Relaxed structures: P63/mmc V2AlC(0001) on P63/m Si3N4(10-10)

6 cells of V2AlC(0001) on 2 of Si3N4(10-10), with [11-20] along [0001]; the film is strained by +1.5% and +0.8% in the plane and −0.7% along its normal. The learned potential PET-MAD placed the film on the substrate, for up to three pairs of terminations. DFT then relaxed up to 6 Å on each side of the interface, with the rest of the substrate held and the rest of the film rigid, and the same atoms of each slab alone.

The interface (12 Al, 12 C, 48 N, 36 Si and 24 V atoms), relaxed in r2SCAN+rVV10:
132
Lattice="2.9027 0 0 0 15.1942 0 0 0 44.8" pbc="T T F"
N 2.179 3.792 7.118
N 2.179 11.389 7.118
N 2.175 6.566 7.236
N 2.175 14.164 7.236
Si 0.724 7.366 7.297
Si 0.724 14.963 7.297
N 0.725 1.39 7.419
N 0.725 8.987 7.419
Si 2.177 2.332 7.824
Si 2.177 9.929 7.824
Si 2.178 5.009 8.191
Si 2.178 12.606 8.191
N 0.726 5.274 9.146
N 0.726 12.871 9.146
N 2.177 2.349 9.58
N 2.177 9.946 9.58
Si 0.726 2.409 10.523
Si 0.726 10.006 10.523
Si 0.724 5.399 10.883
Si 0.724 12.996 10.883
N 2.175 6.233 11.325
N 2.175 13.831 11.325
N 0.725 1.015 11.542
N 0.725 3.803 11.547
N 0.725 8.612 11.542
N 0.725 11.4 11.547
Si 2.177 0.215 12.034
Si 2.177 7.812 12.034
Si 0.726 3.583 13.27
Si 0.726 11.18 13.27
N 2.177 0 13.748
N 2.177 7.597 13.748
N 2.177 2.776 13.769
N 2.177 10.373 13.769
N 0.726 5.169 13.97
N 0.726 12.766 13.97
Si 2.177 6.005 14.419
Si 2.177 13.602 14.419
Si 2.177 1.377 14.792
Si 2.177 8.974 14.792
N 0.726 1.406 15.741
N 0.726 9.003 15.741
N 2.177 6.191 16.142
N 2.177 13.788 16.142
Si 0.726 6.22 17.091
Si 0.726 13.817 17.091
Si 0.726 1.592 17.464
Si 0.726 9.189 17.464
N 2.177 2.428 17.913
N 2.177 10.025 17.913
N 0.726 0 18.135
N 0.726 4.821 18.114
N 0.726 7.597 18.135
N 0.726 12.418 18.114
Si 2.177 4.014 18.613
Si 2.177 11.611 18.613
Si 0.726 7.382 19.849
Si 0.726 14.979 19.849
N 2.219 3.812 20.326
N 2.136 11.409 20.326
N 2.194 6.578 20.371
N 2.16 14.175 20.371
N 0.698 1.379 20.519
N 0.753 8.976 20.519
Si 2.147 2.212 20.969
Si 2.208 9.81 20.969
Si 2.271 5.173 21.394
Si 2.084 12.771 21.394
N 0.836 5.192 22.362
N 0.616 12.789 22.363
N 2.083 2.399 22.679
N 2.271 9.996 22.679
Si 0.625 2.402 23.64
Si 0.827 9.999 23.64
Si 0.983 5.162 24.11
Si 0.468 12.76 24.11
N 0.399 0.892 24.495
N 1.053 8.489 24.495
N 2.456 6.002 24.61
N 1.898 13.6 24.61
N 0.939 3.613 24.791
N 0.512 11.21 24.791
Si 1.835 0.093 25.032
Si 2.52 7.69 25.032
V 1.406 3.513 26.761
V 0.046 11.11 26.761
V 0.163 0.955 26.884
V 2.751 6.077 26.887
V 1.289 8.553 26.885
V 1.605 13.675 26.887
C 1.56 1.868 27.93
C 2.872 4.344 27.873
C 2.796 9.465 27.93
C 1.483 11.941 27.873
C 1.336 6.898 27.982
C 0.116 14.495 27.982
V 0.057 2.703 29.019
V 1.406 5.187 29.038
V 1.395 10.3 29.019
V 0.046 12.784 29.037
V 1.539 0.166 29.067
V 2.816 7.763 29.067
Al 0 1.007 31.191
Al 1.451 3.539 31.191
Al 0 6.072 31.191
Al 1.451 8.604 31.191
Al 0 11.136 31.191
Al 1.451 13.668 31.191
V 1.453 0.159 33.329
V 0.002 2.691 33.329
V 1.453 5.224 33.329
V 0.002 7.756 33.329
V 1.453 10.289 33.329
V 0.002 12.821 33.329
C 1.454 1.848 34.446
C 0.002 4.38 34.446
C 1.454 6.912 34.446
C 0.002 9.445 34.446
C 1.454 11.977 34.446
C 0.002 14.509 34.446
V 0.003 1.003 35.556
V 1.454 3.535 35.556
V 0.003 6.067 35.556
V 1.454 8.6 35.556
V 0.003 11.132 35.556
V 1.454 13.664 35.556
Al 1.458 0.162 37.751
Al 0.006 2.695 37.751
Al 1.458 5.227 37.751
Al 0.006 7.759 37.751
Al 1.458 10.292 37.751
Al 0.006 12.824 37.751

The strained slab of P63/mmc V2AlC(0001) alone (12 Al, 12 C and 24 V atoms), relaxed in r2SCAN+rVV10:
48
Lattice="2.9027 0 0 0 15.1942 0 0 0 24" pbc="T T F"
V 0.002 0.986 6.555
V 1.453 3.519 6.555
V 0.002 6.051 6.555
V 1.453 8.584 6.555
V 0.002 11.116 6.555
V 1.453 13.648 6.555
C 1.453 1.829 7.574
C 0.002 4.362 7.574
C 1.453 6.894 7.574
C 0.002 9.427 7.574
C 1.453 11.959 7.574
C 0.002 14.491 7.574
V 1.453 0.142 8.712
V 0.002 2.675 8.712
V 1.453 5.207 8.712
V 0.002 7.74 8.712
V 1.453 10.272 8.712
V 0.002 12.804 8.712
Al 0.001 0.994 10.872
Al 1.452 3.526 10.872
Al 0.001 6.059 10.872
Al 1.452 8.591 10.872
Al 0.001 11.123 10.872
Al 1.452 13.655 10.872
V 1.454 0.146 13.01
V 0.003 2.678 13.01
V 1.454 5.211 13.01
V 0.003 7.743 13.01
V 1.454 10.275 13.01
V 0.003 12.808 13.01
C 1.455 1.835 14.127
C 0.004 4.367 14.127
C 1.455 6.899 14.127
C 0.004 9.432 14.127
C 1.455 11.964 14.127
C 0.004 14.496 14.127
V 0.004 0.99 15.236
V 1.456 3.522 15.236
V 0.004 6.054 15.236
V 1.456 8.587 15.236
V 0.004 11.119 15.236
V 1.456 13.651 15.236
Al 1.459 0.149 17.432
Al 0.007 2.682 17.432
Al 1.459 5.214 17.432
Al 0.007 7.746 17.432
Al 1.459 10.279 17.432
Al 0.007 12.811 17.432
